Relaxed crystal structures

HfTiO4 (P2/c), relaxed in r2SCAN+U:
{"group": "P2/c", "cell": {"a": 4.888, "b": 5.178, "c": 5.021, "beta": 96.89}, "sites": [["Hf", "2f", 0.5, 0.7353, 0.25], ["Ti", "2e", 0, 0.1959, 0.25], ["O", "4g", 0.2445, 0.934, 0.5021], ["O", "4g", 0.2627, 0.4222, 0.411]]}

HfVO4 (P2/c), relaxed in r2SCANh:
{"group": "P2/c", "cell": {"a": 4.836, "b": 5.103, "c": 4.99, "beta": 96.77}, "sites": [["Hf", "2f", 0.5, 0.7392, 0.25], ["V", "2e", 0, 0.1986, 0.25], ["O", "4g", 0.2469, 0.9359, 0.5184], ["O", "4g", 0.263, 0.4205, 0.4047]]}
